Relaxed structures: In0.875Al0.125As/AlAs0.6875Sb0.3125 on InP(001)

Each layer is strained to the substrate's lattice, and an alloy is one quasirandom cell.

A superlattice of the two layers (Al27As42In21Sb6), relaxed in r2SCAN:
96
Lattice="8.3226 0 0 0 8.3226 0 0 0 35.8315" pbc="T T T"
In 0.003 0.001 0.683
Al 4.135 4.166 0.724
In 4.157 8.312 0.667
In 0.03 4.156 0.754
As 6.238 0 2.245
As 2.191 4.153 2.236
As 6.137 4.161 2.171
As 2.083 0.009 2.265
In 6.222 2.099 3.801
In 2.096 6.236 3.821
In 6.224 6.223 3.795
In 2.101 2.087 3.861
As 4.19 2.077 5.441
As 8.296 2.086 5.408
As 4.17 6.245 5.401
As 8.312 6.236 5.374
In 4.189 4.18 6.993
In 8.295 4.178 6.984
In 4.189 8.303 7.001
In 8.293 8.304 6.994
As 2.089 0.001 8.545
As 2.08 4.161 8.521
As 6.242 4.263 8.621
As 6.231 8.22 8.644
In 2.106 2.095 10.111
In 6.222 2.091 10.102
In 2.102 6.228 10.112
Al 6.225 6.229 10.106
As 8.219 6.247 11.543
As 8.322 2.07 11.641
As 4.269 6.149 11.631
As 4.17 2.174 11.731
Al 4.194 4.185 13.148
In 8.29 4.185 13.157
In 4.181 8.298 13.175
In 8.304 8.294 13.182
As 2.183 4.19 14.572
As 6.137 4.169 14.667
As 2.082 8.302 14.736
As 6.241 8.318 14.782
In 2.102 2.143 16.217
In 6.221 2.113 16.304
In 2.099 6.184 16.264
In 6.224 6.212 16.318
As 0.033 2.13 17.851
As 4.128 2.115 17.89
As 0.024 6.197 17.871
As 4.137 6.21 17.908
Al 0.097 0.005 19.144
Al 4.06 0.004 19.178
Al 0.012 4.161 19.285
Al 4.149 4.16 19.296
Sb 6.246 0 20.643
As 2.073 8.321 20.624
As 2.08 4.165 20.68
As 6.241 4.164 20.672
Al 2.078 2.063 22.021
Al 2.085 6.262 22.036
Al 6.242 2.173 22.129
Al 6.235 6.151 22.142
As 0.034 2.077 23.438
As 4.124 2.076 23.444
As 0.034 6.249 23.446
As 4.125 6.248 23.487
Al 0.01 0.005 24.835
Al 4.047 4.138 24.818
Al 0.107 4.16 24.777
Al 4.151 0.027 24.872
As 2.06 0.022 26.249
As 6.264 0.035 26.24
As 2.055 4.135 26.258
Sb 6.26 4.144 26.273
Al 2.068 6.233 27.58
Al 1.987 2.085 27.679
Al 6.25 6.368 27.694
Al 6.356 1.972 27.792
As 0.049 2.068 29.243
Sb 4.133 2.072 29.222
Sb 4.12 6.243 29.224
Sb 0.039 6.255 29.246
Al 0.128 0.101 30.748
Al 0.008 4.062 30.746
Al 4.018 0 30.808
Al 4.162 4.151 30.832
Sb 6.239 0.011 32.221
As 2.064 4.14 32.176
As 6.264 4.136 32.174
As 2.068 0.018 32.288
Al 2.096 2.121 33.628
Al 2.072 6.198 33.594
Al 6.22 2.195 33.694
Al 6.245 6.115 33.659
As 0.015 2.111 34.961
As 4.139 6.11 35.009
As 0.017 6.206 34.963
As 4.139 2.207 35.051
